Relaxed structures from a DFT study of an O vacancy in amorphous In-Ga-Zn oxide (In:Ga:Zn = 1:1:2)

They can include metastable forms and reference structures, such as a clean host or a free molecule. Learned potentials proposed many of the starting structures, and made any amorphous part.

A periodic cell (Ga18In18O89Zn36, charge +2), relaxed in r2SCAN:
161
Lattice="12.7258 0 0 0 12.7258 0 0 0 12.7258" pbc="T T T"
Zn 3.088 6.628 0.046
O 7.171 11.671 0.112
In 3.514 2.202 0.191
Zn 10.822 7.314 0.151
O 4.307 4.109 0.261
O 12.437 1 0.412
O 9.906 2.471 0.385
Ga 0.657 8.839 0.367
Zn 6.336 9.984 0.355
O 9.96 12.235 0.379
Zn 0.675 5.531 0.624
O 7.408 8.28 0.708
O 12.388 10.366 0.821
O 2.351 8.377 0.936
Ga 8.288 3.093 1.058
O 12.567 7.337 1.074
In 0.964 12.13 1.102
O 7.028 1.734 1.17
Zn 3.487 9.919 1.165
O 2.179 1.194 1.412
O 9.661 9.79 1.641
Zn 8.498 11.569 1.569
Zn 10.721 0.888 1.658
Zn 0.402 2.41 1.74
O 12.464 4.359 1.782
O 2.559 5.762 1.765
O 5.65 5.738 1.915
Ga 8.829 8.201 1.991
Ga 4.113 4.681 2.108
O 10.167 6.874 2.066
O 5.258 9.586 2.062
O 2.443 11.08 2.266
Zn 10.566 4.918 2.381
O 4.273 2.691 2.538
In 5.924 7.657 2.545
O 8.855 3.958 2.588
In 11.211 10.679 2.743
Zn 3.157 0.13 2.822
Zn 5.911 1.522 2.779
Zn 2.219 7.396 2.802
O 5.014 12.571 2.809
O 11.661 1.872 3.02
Zn 11.927 7.425 2.952
O 0.059 12 3.121
O 9.881 12.293 3.085
Ga 5.669 10.955 3.32
O 7.482 11.177 3.25
O 7.778 7.924 3.443
O 1.447 2.714 3.597
In 0.615 4.562 3.847
O 12.016 9.105 3.805
O 3.616 4.748 3.991
O 0.788 6.617 4.024
Ga 3.231 2.931 4.073
O 2.559 8.806 4.051
In 1.38 10.563 4.106
Zn 0.329 0.966 4.244
Ga 7.967 3.716 4.15
O 6.937 2.165 4.255
O 11.257 4.679 4.28
Ga 8.83 11.585 4.411
Zn 10.812 2.717 4.496
O 2.182 12.682 4.569
O 5.445 7.324 4.692
O 5.132 10.287 4.895
O 7.052 5.021 5.038
Zn 4.941 5.502 5.126
In 7.644 7.058 5.313
O 9.131 2.906 5.41
O 9.761 10.316 5.379
In 3.991 8.62 5.521
Ga 7.851 1.566 5.799
O 3.343 2.323 5.784
Zn 10.839 5.72 5.822
O 9.697 7.241 5.826
O 12.102 1.911 5.859
Ga 1.233 6.589 5.939
In 11.424 9.026 5.905
O 0.35 10.374 5.908
O 8.503 12.611 5.927
O 1.288 4.688 6.047
Ga 3.025 0.504 6.101
O 12.286 7.112 6.538
Zn 5.683 11.059 6.549
O 2.79 7.227 6.648
O 4.714 12.695 6.632
Zn 6.567 3.955 6.786
O 4.884 4.848 6.928
Zn 0.042 3.392 7.027
Zn 10.838 1.187 7.061
O 6.738 2.073 7.163
In 3.067 3.815 7.323
In 9.211 10.974 7.324
O 7.405 7.384 7.397
O 4.454 9.603 7.39
Zn 0.346 11.603 7.365
O 1.927 0.042 7.482
O 11.085 4.495 7.467
O 7.163 10.408 7.605
Zn 9.292 7.662 7.746
O 11.213 12.184 7.804
O 7.996 4.673 7.898
O 10.392 9.297 7.945
Ga 5.401 1.037 7.956
O 9.41 1.935 8.072
Zn 6.222 8.76 8.106
Ga 9.546 3.756 8.263
Zn 11.886 6.202 8.319
O 1.334 2.964 8.418
Zn 3.386 6.76 8.49
O 4.103 2.176 8.563
In 2.925 10.221 8.576
O 0.92 10.314 8.738
In 6.706 5.888 8.989
O 5.231 7.305 9.041
O 0.799 6.071 9.144
O 6.351 0.131 9.203
Zn 8.092 0.997 9.155
O 3.249 4.924 9.178
In 2.324 1.129 9.277
O 10.356 6.952 9.264
O 8.923 11.866 9.272
Zn 7.035 11.1 9.556
Ga 10.723 12.23 9.605
O 2.939 8.421 9.798
O 3.465 11.904 9.763
Zn 10.855 8.942 9.895
Zn 4.35 3.529 10.068
O 9.485 4.039 10.143
In 1.416 4.316 10.207
O 0.692 0.297 10.298
O 6.045 4.351 10.391
Zn 1.287 7.415 10.403
O 6.73 9.408 10.415
O 10.79 1.063 10.547
Ga 9.551 5.888 10.575
O 11.31 10.809 10.601
O 7.846 6.569 10.673
In 0.705 10.887 10.69
In 4.809 8.5 10.774
O 2.792 2.6 10.949
Zn 7.716 3.416 10.866
O 7.721 1.468 11.168
Ga 12.448 1.446 11.327
O 12.605 3.272 11.289
O 0.341 8.824 11.28
Zn 8.028 8.349 11.497
Ga 3.805 11.774 11.551
O 1.627 5.875 11.737
O 9.972 8.656 11.696
Zn 9.442 0.902 11.915
Zn 10.845 3.746 11.926
O 10.659 5.65 11.995
O 4.562 10.171 12.147
O 4.714 0.556 12.229
O 4.85 7.053 12.217
O 2.089 11.352 12.199
Ga 6.572 0.623 12.445
In 5.988 5.352 12.46
Zn 10.549 10.447 12.482
O 7.757 4.349 12.594

A periodic cell (Ga18In18O89Zn36, charge +2), relaxed in HSE06:
161
Lattice="12.7258 0 0 0 12.7258 0 0 0 12.7258" pbc="T T T"
Zn 3.094 6.641 0.062
Zn 10.846 7.299 0.148
In 3.492 2.191 0.16
O 7.155 11.701 0.156
O 4.297 4.073 0.291
Zn 6.335 9.989 0.265
O 12.447 1.003 0.407
O 9.893 2.482 0.377
Ga 0.678 8.858 0.37
O 9.959 12.232 0.388
Zn 0.699 5.551 0.645
O 7.425 8.271 0.735
O 12.402 10.373 0.83
O 2.361 8.385 0.955
Ga 8.282 3.104 1.057
O 12.584 7.359 1.076
In 0.971 12.143 1.103
O 7.009 1.764 1.166
Zn 3.507 9.918 1.195
O 2.185 1.21 1.408
O 9.68 9.78 1.644
Zn 8.506 11.551 1.578
Zn 10.727 0.88 1.657
Zn 0.392 2.419 1.745
O 12.472 4.369 1.789
O 2.561 5.766 1.767
O 5.614 5.755 1.906
Ga 8.846 8.199 2.001
O 5.287 9.58 2.049
Ga 4.099 4.674 2.124
O 10.179 6.871 2.058
O 2.442 11.095 2.26
Zn 10.561 4.915 2.387
In 5.958 7.661 2.523
O 4.266 2.695 2.581
O 8.847 3.955 2.593
In 11.229 10.677 2.731
Zn 3.171 0.136 2.815
Zn 5.899 1.526 2.781
Zn 2.201 7.409 2.801
O 5.025 12.561 2.827
Zn 11.924 7.438 2.95
O 11.657 1.869 3.019
O 0.068 12.002 3.114
O 9.905 12.266 3.103
Ga 5.695 10.945 3.308
O 7.502 11.165 3.265
O 7.794 7.893 3.443
O 1.436 2.729 3.61
In 0.606 4.569 3.846
O 11.975 9.105 3.815
O 3.596 4.76 3.995
O 0.786 6.615 4.022
Ga 3.215 2.948 4.091
O 2.534 8.836 4.052
In 1.389 10.601 4.112
Zn 0.325 0.975 4.244
Ga 7.966 3.695 4.153
O 6.948 2.147 4.251
O 11.261 4.674 4.28
Ga 8.846 11.571 4.422
Zn 10.818 2.717 4.506
O 2.19 12.691 4.569
O 5.445 7.327 4.671
O 5.162 10.272 4.885
O 7.051 5.002 5.032
Zn 4.929 5.515 5.122
In 7.656 7.021 5.292
O 9.124 2.885 5.408
O 9.739 10.302 5.415
In 3.987 8.623 5.474
Ga 7.841 1.552 5.798
O 3.327 2.332 5.793
Zn 10.851 5.713 5.824
O 9.692 7.214 5.812
O 12.085 1.906 5.871
Ga 1.235 6.594 5.931
In 11.427 9.047 5.905
O 0.334 10.398 5.891
O 8.497 12.599 5.931
O 1.273 4.698 6.044
Ga 3.015 0.518 6.107
O 12.292 7.131 6.529
Zn 5.662 11.061 6.544
O 2.801 7.226 6.619
O 4.691 12.692 6.65
Zn 6.548 3.952 6.789
O 4.861 4.837 6.912
Zn 0.042 3.389 7.024
Zn 10.816 1.168 7.064
O 6.718 2.062 7.145
In 3.058 3.815 7.324
O 4.421 9.59 7.349
In 9.183 10.96 7.335
O 7.407 7.36 7.36
Zn 0.355 11.604 7.368
O 1.898 0.094 7.474
O 11.073 4.493 7.47
O 7.133 10.388 7.641
Zn 9.299 7.65 7.716
O 11.21 12.176 7.811
O 7.97 4.656 7.919
O 10.375 9.298 7.939
Ga 5.398 1.03 7.963
Zn 6.178 8.72 7.969
O 9.399 1.934 8.084
Ga 9.534 3.752 8.261
Zn 11.898 6.203 8.304
O 1.341 2.982 8.418
Zn 3.427 6.763 8.466
O 4.099 2.168 8.568
In 2.948 10.194 8.601
O 0.955 10.321 8.735
In 6.734 5.899 9.014
O 5.279 7.329 9.041
O 6.354 0.109 9.19
Zn 8.091 0.973 9.169
O 3.241 4.935 9.16
O 0.782 6.069 9.175
O 10.367 6.955 9.242
In 2.311 1.143 9.265
O 8.924 11.842 9.272
Zn 7.035 11.068 9.58
Ga 10.722 12.218 9.602
O 2.984 8.4 9.786
O 3.458 11.887 9.758
Zn 10.832 8.947 9.882
Zn 4.346 3.544 10.041
O 9.48 4.048 10.137
In 1.414 4.324 10.206
O 0.692 0.308 10.282
O 6.039 4.371 10.4
Zn 1.312 7.412 10.415
O 10.787 1.038 10.558
Ga 9.582 5.894 10.553
O 7.89 6.589 10.641
O 6.726 9.478 10.636
O 11.324 10.803 10.593
In 0.71 10.902 10.674
In 4.835 8.494 10.783
O 2.788 2.61 10.936
Zn 7.713 3.431 10.88
O 7.709 1.475 11.173
Ga 12.446 1.44 11.322
O 12.604 3.261 11.265
O 0.407 8.851 11.288
Zn 8.062 8.318 11.543
Ga 3.785 11.775 11.548
O 1.645 5.869 11.742
O 10.003 8.653 11.698
Zn 9.436 0.905 11.925
Zn 10.844 3.741 11.896
O 10.666 5.646 11.981
O 4.507 10.168 12.149
O 4.704 0.558 12.219
O 4.851 7.022 12.184
O 2.062 11.401 12.183
Ga 6.561 0.638 12.459
In 5.948 5.315 12.482
Zn 10.573 10.448 12.485
O 7.733 4.362 12.606

A periodic cell (Ga18In18O89Zn36, charge +2), relaxed in r2SCAN:
161
Lattice="12.7258 0 0 0 12.7258 0 0 0 12.7258" pbc="T T T"
Zn 10.725 7.334 0.064
In 3.512 2.217 0.169
O 4.319 4.12 0.192
Ga 0.595 8.865 0.177
O 7.168 11.707 0.17
O 12.437 1.084 0.355
O 9.909 2.484 0.434
Zn 6.334 10.027 0.401
O 9.956 12.277 0.36
Zn 0.678 5.642 0.605
O 7.373 8.321 0.681
O 12.378 10.406 0.694
O 2.292 8.427 0.787
O 12.488 7.399 0.892
In 0.947 12.193 1.018
Ga 8.299 3.139 1.077
Zn 3.462 9.933 1.115
O 7.031 1.779 1.189
O 2.166 1.26 1.424
O 12.257 4.317 1.402
Zn 10.723 0.928 1.638
O 2.527 5.799 1.59
O 9.602 9.829 1.621
Zn 8.492 11.623 1.604
Zn 0.382 2.507 1.777
O 5.587 5.784 1.905
Ga 4.05 4.727 2.014
O 10.11 6.914 2.002
Ga 8.778 8.237 1.978
O 5.232 9.636 2.069
O 2.418 11.119 2.186
Zn 10.613 4.981 2.412
O 4.299 2.765 2.514
O 8.859 4.051 2.588
In 5.864 7.698 2.553
In 11.201 10.717 2.63
Zn 2.133 7.462 2.672
Zn 3.141 0.134 2.781
Zn 5.935 1.559 2.814
Zn 11.851 7.502 2.805
O 5.002 12.628 2.804
O 11.652 1.889 3.014
O 0.043 12.029 3.03
O 9.878 12.315 3.05
Ga 5.652 11.009 3.328
O 7.465 11.267 3.34
O 7.728 7.939 3.434
O 1.374 2.874 3.587
O 0.644 6.69 3.617
O 12.002 9.171 3.724
O 3.434 4.806 3.915
O 2.579 8.845 3.938
Ga 3.186 2.939 3.981
In 1.339 10.557 4.008
Ga 7.947 3.779 4.132
In 0.823 4.784 4.124
Zn 0.284 0.974 4.212
O 7.043 2.161 4.243
O 11.388 4.701 4.25
Ga 8.88 11.655 4.435
O 2.131 0.005 4.507
Zn 10.838 2.804 4.472
O 5.38 7.372 4.698
O 6.906 5.051 4.949
O 5.023 10.347 4.87
Zn 4.832 5.544 4.979
In 7.608 7.057 5.308
O 9.156 3.093 5.416
O 9.764 10.335 5.385
In 3.902 8.661 5.496
O 3.343 2.333 5.694
O 12.036 1.886 5.845
Zn 10.88 5.753 5.755
O 9.673 7.222 5.779
In 11.47 9.037 5.836
O 0.368 10.404 5.847
O 8.788 0.067 5.927
Ga 7.94 1.695 5.874
Ga 3.005 0.508 6.035
O 1.273 4.737 6.252
Zn 5.676 11.061 6.503
O 12.231 7.114 6.559
O 4.67 12.683 6.616
Zn 6.399 4.041 6.714
O 4.703 4.961 6.843
O 2.809 7.329 6.815
Zn 10.639 1.058 6.857
Ga 1.2 6.512 6.947
O 6.612 2.164 7.046
Zn 12.664 3.278 7.088
In 3.009 3.701 7.299
In 9.269 10.954 7.337
Zn 0.354 11.647 7.298
O 1.883 0.144 7.42
O 11.041 4.483 7.447
O 7.431 7.45 7.391
O 4.506 9.596 7.375
O 7.195 10.479 7.531
O 7.915 4.756 7.683
Zn 9.332 7.699 7.696
O 11.215 12.186 7.769
Ga 5.387 1.056 7.895
O 9.255 1.946 7.911
O 10.462 9.28 7.941
Ga 9.418 3.772 8.109
Zn 6.268 8.815 8.116
Zn 3.875 6.444 8.177
O 1.279 2.951 8.444
Zn 11.68 6.115 8.412
O 4.079 2.183 8.522
In 2.984 10.244 8.559
O 0.974 10.365 8.651
O 0.813 6.198 8.825
In 6.861 5.925 9.025
O 6.362 0.183 9.14
O 3.223 4.878 9.134
O 5.317 7.295 9.074
Zn 8.113 1.016 9.181
In 2.311 1.115 9.267
O 10.248 6.941 9.313
O 8.937 11.89 9.256
Zn 7.043 11.155 9.489
Ga 10.745 12.282 9.569
O 3.489 11.967 9.722
Zn 10.96 8.947 9.913
O 9.265 4.069 9.951
O 2.96 8.673 9.97
Zn 4.364 3.521 10.054
O 0.64 0.328 10.247
In 1.436 4.311 10.187
Zn 1.423 7.489 10.219
O 6.041 4.375 10.342
O 6.749 9.433 10.296
O 10.747 1.134 10.478
Ga 9.493 5.785 10.608
In 0.718 10.913 10.607
O 11.327 10.871 10.563
O 7.82 6.578 10.781
In 4.848 8.547 10.77
O 2.8 2.599 10.921
Zn 7.673 3.382 10.869
O 0.249 8.805 11.071
O 7.709 1.452 11.177
O 12.595 3.332 11.206
Ga 12.407 1.514 11.258
Zn 8.025 8.413 11.466
Ga 3.82 11.801 11.515
O 1.562 5.954 11.568
O 9.946 8.736 11.659
Zn 9.469 0.977 11.908
O 10.631 5.629 11.976
O 4.604 10.23 12.142
O 2.086 11.403 12.126
O 4.719 0.581 12.222
O 4.844 7.078 12.187
Zn 11.173 3.854 12.448
In 6.002 5.398 12.43
Zn 10.511 10.52 12.413
Ga 6.574 0.651 12.486
O 7.737 4.346 12.577
Zn 3.05 6.686 12.623

A periodic cell (Ga18In18O89Zn36, charge +2), relaxed in HSE06:
161
Lattice="12.7258 0 0 0 12.7258 0 0 0 12.7258" pbc="T T T"
In 3.5 2.2 0.149
Zn 10.735 7.33 0.058
O 4.304 4.088 0.223
Ga 0.609 8.878 0.183
O 7.159 11.716 0.188
O 12.45 1.078 0.354
O 9.901 2.492 0.43
Zn 6.323 10.036 0.403
O 9.956 12.276 0.358
Zn 0.682 5.656 0.621
O 7.378 8.337 0.684
O 12.387 10.413 0.701
O 2.295 8.427 0.804
O 12.493 7.417 0.888
In 0.957 12.196 1.024
Ga 8.294 3.142 1.077
Zn 3.469 9.93 1.133
O 7.021 1.79 1.183
O 2.178 1.26 1.417
O 12.245 4.32 1.385
Zn 10.729 0.926 1.63
O 2.527 5.798 1.594
O 9.616 9.823 1.627
Zn 8.504 11.612 1.605
Zn 0.369 2.517 1.782
O 5.554 5.8 1.896
Ga 4.036 4.72 2.031
O 10.11 6.921 1.991
Ga 8.779 8.24 1.976
O 5.241 9.624 2.082
O 2.416 11.12 2.191
Zn 10.606 4.985 2.406
O 4.288 2.769 2.551
O 8.853 4.05 2.587
In 5.878 7.693 2.556
In 11.213 10.714 2.621
Zn 2.123 7.469 2.684
Zn 3.148 0.13 2.782
Zn 5.92 1.565 2.808
Zn 11.845 7.522 2.798
O 5.008 12.619 2.828
O 11.652 1.881 3.017
O 0.05 12.02 3.025
O 9.893 12.295 3.053
Ga 5.667 11.002 3.335
O 7.476 11.254 3.349
O 7.733 7.912 3.427
O 1.366 2.904 3.584
O 0.631 6.676 3.593
O 11.981 9.179 3.734
O 3.431 4.818 3.923
Ga 3.168 2.96 3.997
O 2.559 8.859 3.964
In 1.339 10.573 4.015
Ga 7.947 3.779 4.129
In 0.807 4.793 4.141
Zn 0.276 0.97 4.213
O 7.044 2.166 4.227
O 11.385 4.705 4.247
Ga 8.892 11.646 4.434
O 2.129 0.016 4.511
Zn 10.847 2.808 4.479
O 5.378 7.375 4.689
O 5.041 10.329 4.871
O 6.916 5.052 4.951
Zn 4.829 5.55 4.992
In 7.61 7.05 5.303
O 9.148 3.08 5.406
O 9.761 10.336 5.401
In 3.905 8.662 5.488
O 3.313 2.345 5.702
Ga 7.928 1.688 5.845
Zn 10.884 5.755 5.758
O 9.661 7.204 5.769
In 11.477 9.058 5.84
O 0.359 10.421 5.84
O 8.787 0.07 5.914
O 12.025 1.887 5.854
Ga 2.995 0.521 6.041
O 1.263 4.748 6.252
O 12.236 7.131 6.547
Zn 5.655 11.061 6.508
O 4.658 12.691 6.612
Zn 6.403 4.04 6.713
O 4.695 4.941 6.842
O 2.819 7.316 6.794
Zn 10.619 1.048 6.856
Ga 1.203 6.524 6.946
O 6.61 2.154 7.021
Zn 12.661 3.277 7.096
In 2.998 3.702 7.305
In 9.259 10.948 7.337
Zn 0.365 11.646 7.308
O 1.873 0.173 7.421
O 7.43 7.443 7.372
O 4.491 9.592 7.369
O 11.031 4.484 7.451
O 7.19 10.479 7.53
O 7.896 4.744 7.717
Zn 9.335 7.691 7.677
O 11.213 12.183 7.77
Ga 5.388 1.06 7.883
O 9.258 1.951 7.927
O 10.45 9.285 7.927
Ga 9.413 3.77 8.119
Zn 6.266 8.805 8.096
Zn 3.883 6.438 8.168
O 1.283 2.962 8.449
Zn 11.693 6.112 8.401
O 4.077 2.177 8.514
In 3.007 10.231 8.591
O 1.009 10.38 8.66
O 0.821 6.215 8.816
In 6.864 5.927 9.043
O 6.361 0.182 9.12
O 3.215 4.873 9.126
O 5.328 7.287 9.066
Zn 8.112 1.005 9.183
O 8.94 11.881 9.246
In 2.314 1.115 9.262
O 10.265 6.947 9.296
Zn 7.042 11.149 9.477
Ga 10.743 12.274 9.562
O 3.49 11.959 9.732
Zn 10.935 8.956 9.901
Zn 4.368 3.52 10.029
O 9.271 4.078 9.955
O 2.992 8.651 9.963
In 1.448 4.304 10.195
Zn 1.429 7.488 10.228
O 0.661 0.331 10.252
O 6.735 9.435 10.31
O 6.037 4.381 10.356
O 10.76 1.111 10.485
Ga 9.512 5.797 10.587
In 0.72 10.923 10.605
O 11.337 10.868 10.552
O 7.85 6.588 10.752
In 4.864 8.528 10.773
O 2.808 2.596 10.914
Zn 7.681 3.4 10.884
O 0.288 8.829 11.083
O 7.705 1.457 11.178
O 12.606 3.319 11.194
Ga 12.415 1.505 11.258
Zn 8.028 8.405 11.472
Ga 3.815 11.792 11.522
O 1.568 5.945 11.565
O 9.952 8.74 11.654
Zn 9.472 0.983 11.908
O 10.635 5.633 11.959
O 4.592 10.219 12.145
O 2.077 11.413 12.125
O 4.718 0.574 12.222
O 4.841 7.043 12.154
Zn 11.181 3.858 12.427
In 5.96 5.358 12.448
Zn 10.528 10.522 12.412
Ga 6.574 0.655 12.489
O 7.711 4.353 12.595
Zn 3.049 6.689 12.639

A periodic cell (Ga18In18O89Zn36, charge +2), relaxed in r2SCAN:
161
Lattice="12.7258 0 0 0 12.7258 0 0 0 12.7258" pbc="T T T"
In 3.517 2.215 0.139
Zn 10.817 7.343 0.105
O 7.166 11.687 0.089
O 4.301 4.126 0.224
Ga 0.658 8.865 0.32
Zn 6.335 10 0.322
O 9.949 12.275 0.343
O 12.425 1.016 0.38
O 9.934 2.498 0.44
Zn 0.713 5.589 0.616
O 7.408 8.307 0.672
O 12.385 10.386 0.781
O 2.352 8.403 0.899
Ga 8.284 3.116 1.042
O 12.564 7.368 1.038
Zn 3.487 9.947 1.124
In 0.962 12.148 1.057
O 7.038 1.746 1.153
O 2.185 1.211 1.368
Zn 8.492 11.606 1.54
O 12.353 4.349 1.601
O 9.65 9.829 1.613
Zn 10.715 0.907 1.654
Zn 0.418 2.405 1.71
O 2.531 5.782 1.714
O 5.627 5.765 1.875
O 10.162 6.926 2.03
Ga 8.816 8.244 1.963
O 5.255 9.612 2.03
Ga 4.099 4.7 2.061
O 2.439 11.102 2.23
Zn 10.499 4.996 2.387
O 4.288 2.714 2.511
In 5.92 7.68 2.508
O 8.812 4.013 2.569
In 11.206 10.705 2.706
Zn 3.156 0.15 2.786
Zn 5.924 1.539 2.771
Zn 2.21 7.425 2.758
O 5.012 12.596 2.765
Zn 11.923 7.466 2.913
O 11.674 1.9 3.006
O 0.053 12.024 3.079
O 9.881 12.323 3.054
O 7.479 11.217 3.235
Ga 5.667 10.982 3.287
O 7.77 7.942 3.413
O 1.445 2.762 3.516
In 0.61 4.584 3.817
O 12.018 9.137 3.773
O 3.573 4.783 3.93
Ga 3.229 2.958 4.027
O 0.776 6.633 3.973
O 2.537 8.823 4.02
Ga 7.93 3.748 4.13
In 1.37 10.586 4.068
Zn 0.313 0.978 4.223
O 6.958 2.168 4.247
O 11.262 4.714 4.219
Ga 8.832 11.632 4.39
Zn 10.799 2.749 4.463
O 2.166 12.717 4.528
O 5.428 7.367 4.651
O 5.096 10.333 4.859
O 6.987 5.058 4.973
Zn 4.899 5.549 5.055
In 7.632 7.074 5.289
O 9.757 10.348 5.348
O 9.131 2.989 5.385
In 3.977 8.653 5.484
O 3.312 2.35 5.736
Ga 7.886 1.626 5.825
O 12.083 1.933 5.826
Zn 10.835 5.748 5.774
O 9.69 7.262 5.784
Ga 1.223 6.616 5.904
In 11.42 9.057 5.874
O 0.346 10.405 5.875
O 8.559 12.67 5.907
O 1.255 4.711 6.007
Ga 3.008 0.532 6.065
O 12.278 7.139 6.497
Zn 5.67 11.085 6.513
O 2.776 7.26 6.612
O 4.689 12.714 6.612
Zn 6.465 3.99 6.734
O 4.798 4.892 6.852
Zn 10.814 1.187 7.015
Zn 0.008 3.412 7.007
O 6.692 2.119 7.122
In 3.021 3.834 7.285
In 9.21 10.996 7.297
Zn 0.345 11.629 7.334
O 1.897 0.097 7.443
O 11.056 4.521 7.399
O 7.421 7.434 7.367
O 4.462 9.617 7.358
O 7.157 10.453 7.564
O 7.949 4.733 7.741
Zn 9.31 7.674 7.716
O 11.212 12.202 7.779
Ga 5.388 1.06 7.926
O 10.395 9.317 7.916
O 9.345 1.954 7.963
Ga 9.479 3.788 8.143
Zn 6.234 8.792 8.081
Zn 11.868 6.207 8.28
O 1.302 2.992 8.396
Zn 3.431 6.76 8.428
O 4.082 2.203 8.516
In 2.931 10.224 8.549
O 0.928 10.338 8.701
In 6.767 5.916 8.972
O 5.258 7.307 9.008
Zn 8.098 1.024 9.144
O 3.235 4.945 9.141
O 0.773 6.078 9.117
O 6.349 0.167 9.176
In 2.314 1.155 9.245
O 8.92 11.891 9.244
O 10.359 6.962 9.251
Zn 7.031 11.132 9.52
Ga 10.72 12.25 9.579
O 3.461 11.922 9.722
O 2.957 8.425 9.754
Zn 10.861 8.951 9.87
Zn 4.356 3.56 10.011
O 9.39 4.068 9.989
In 1.413 4.342 10.188
O 0.69 0.328 10.28
Zn 1.295 7.435 10.347
O 6.05 4.376 10.352
O 6.742 9.423 10.36
O 10.788 1.101 10.491
Ga 9.585 5.827 10.546
O 11.313 10.831 10.568
O 7.886 6.574 10.661
In 4.825 8.511 10.731
In 0.707 10.916 10.652
Zn 7.733 3.435 10.831
O 2.806 2.621 10.902
O 7.736 1.488 11.153
O 0.351 8.846 11.233
Ga 12.431 1.486 11.29
O 12.653 3.3 11.34
Zn 8.042 8.357 11.456
Ga 3.813 11.792 11.508
O 1.639 5.915 11.699
O 9.979 8.695 11.673
Zn 9.48 0.986 11.895
O 10.665 5.652 11.992
O 4.567 10.186 12.102
O 4.723 0.571 12.191
O 4.865 7.076 12.185
O 2.098 11.365 12.163
Ga 6.584 0.642 12.421
Zn 11.153 3.864 12.427
In 5.99 5.363 12.419
Zn 10.54 10.491 12.445
O 7.755 4.356 12.565
Zn 3.1 6.664 12.724

A periodic cell (Ga18In18O89Zn36, charge +2), relaxed in HSE06:
161
Lattice="12.7258 0 0 0 12.7258 0 0 0 12.7258" pbc="T T T"
Zn 3.102 6.675 0.017
In 3.496 2.204 0.108
Zn 10.837 7.33 0.103
O 7.149 11.713 0.131
Zn 6.335 10.003 0.243
O 4.287 4.091 0.255
Ga 0.678 8.882 0.323
O 12.435 1.018 0.373
O 9.921 2.507 0.437
O 9.95 12.272 0.35
Zn 0.725 5.604 0.627
O 7.42 8.3 0.695
O 12.399 10.394 0.789
O 2.36 8.41 0.918
Ga 8.277 3.125 1.043
O 12.579 7.389 1.039
In 0.969 12.16 1.059
O 7.02 1.771 1.15
Zn 3.507 9.946 1.154
O 2.19 1.227 1.364
Zn 8.5 11.591 1.55
O 12.35 4.353 1.591
O 9.665 9.821 1.617
Zn 10.72 0.902 1.651
Zn 0.41 2.412 1.715
O 2.528 5.783 1.72
O 5.587 5.785 1.865
O 10.172 6.925 2.023
Ga 8.829 8.243 1.97
O 5.283 9.606 2.021
Ga 4.083 4.692 2.078
O 2.438 11.116 2.225
Zn 10.495 4.992 2.389
In 5.948 7.683 2.492
O 4.281 2.72 2.558
O 8.805 4.012 2.572
In 11.222 10.704 2.691
Zn 3.168 0.156 2.779
Zn 5.91 1.543 2.772
Zn 2.194 7.437 2.76
O 5.021 12.586 2.783
Zn 11.919 7.481 2.909
O 11.672 1.895 3.005
O 0.062 12.023 3.07
O 9.905 12.3 3.071
Ga 5.691 10.974 3.277
O 7.498 11.209 3.251
O 7.784 7.912 3.411
O 1.435 2.785 3.523
In 0.605 4.595 3.821
O 11.977 9.141 3.783
O 3.556 4.797 3.939
Ga 3.212 2.977 4.047
O 0.772 6.634 3.971
O 2.516 8.853 4.021
Ga 7.93 3.731 4.131
In 1.377 10.622 4.072
Zn 0.309 0.984 4.222
O 6.97 2.154 4.24
O 11.27 4.711 4.215
Ga 8.849 11.619 4.4
O 2.171 0.002 4.529
Zn 10.808 2.749 4.471
O 5.429 7.369 4.633
O 5.125 10.317 4.848
O 6.989 5.042 4.969
Zn 4.89 5.561 5.058
In 7.642 7.042 5.269
O 9.126 2.97 5.381
In 3.974 8.656 5.442
O 9.735 10.334 5.381
O 3.29 2.361 5.747
Ga 7.878 1.612 5.817
O 12.068 1.927 5.837
Zn 10.848 5.74 5.777
O 9.685 7.234 5.77
Ga 1.224 6.622 5.897
In 11.423 9.08 5.875
O 0.331 10.429 5.857
O 8.559 12.662 5.91
O 1.241 4.723 6.002
Ga 2.998 0.546 6.072
O 12.284 7.159 6.489
Zn 5.646 11.087 6.509
O 2.789 7.255 6.582
O 4.669 12.714 6.624
Zn 6.458 3.986 6.736
O 4.783 4.878 6.842
Zn 10.789 1.167 7.015
Zn 0.009 3.407 7.003
O 6.678 2.107 7.101
In 3.016 3.835 7.288
O 7.422 7.414 7.33
O 4.428 9.605 7.321
In 9.183 10.981 7.306
Zn 0.354 11.631 7.339
O 1.877 0.138 7.439
O 11.047 4.519 7.403
O 7.128 10.435 7.595
Zn 9.316 7.662 7.689
O 7.928 4.717 7.768
O 11.208 12.194 7.783
Ga 5.388 1.054 7.93
O 10.378 9.316 7.908
O 9.337 1.954 7.978
Zn 6.191 8.755 7.954
Ga 9.47 3.784 8.146
Zn 11.883 6.21 8.267
O 1.311 3.009 8.395
Zn 3.462 6.764 8.409
O 4.083 2.195 8.518
In 2.953 10.205 8.573
O 0.962 10.348 8.7
In 6.787 5.924 8.993
O 5.3 7.33 9.005
O 3.23 4.953 9.125
O 0.764 6.079 9.14
O 6.351 0.147 9.163
Zn 8.096 1.002 9.156
In 2.307 1.168 9.235
O 10.372 6.964 9.231
O 8.921 11.868 9.242
Zn 7.03 11.102 9.541
Ga 10.719 12.237 9.574
O 2.997 8.409 9.742
O 3.458 11.907 9.72
Zn 10.838 8.954 9.857
Zn 4.354 3.571 9.988
O 9.388 4.074 9.987
In 1.415 4.351 10.186
O 0.693 0.338 10.264
O 6.044 4.393 10.362
Zn 1.319 7.434 10.359
O 10.788 1.073 10.502
Ga 9.612 5.83 10.525
O 7.927 6.589 10.63
O 6.736 9.483 10.558
O 11.327 10.825 10.559
In 0.711 10.93 10.639
In 4.847 8.505 10.738
Zn 7.734 3.452 10.847
O 2.803 2.629 10.89
O 7.727 1.495 11.158
O 0.412 8.872 11.241
Ga 12.432 1.48 11.282
O 12.656 3.291 11.318
Zn 8.069 8.329 11.496
Ga 3.796 11.791 11.509
O 1.654 5.91 11.702
O 10.004 8.692 11.675
Zn 9.477 0.989 11.903
O 10.668 5.648 11.98
O 4.519 10.182 12.107
O 2.072 11.411 12.148
O 4.715 0.574 12.182
O 4.861 7.044 12.15
Ga 6.574 0.655 12.434
Zn 11.162 3.859 12.409
In 5.947 5.326 12.439
Zn 10.561 10.492 12.446
O 7.727 4.367 12.58
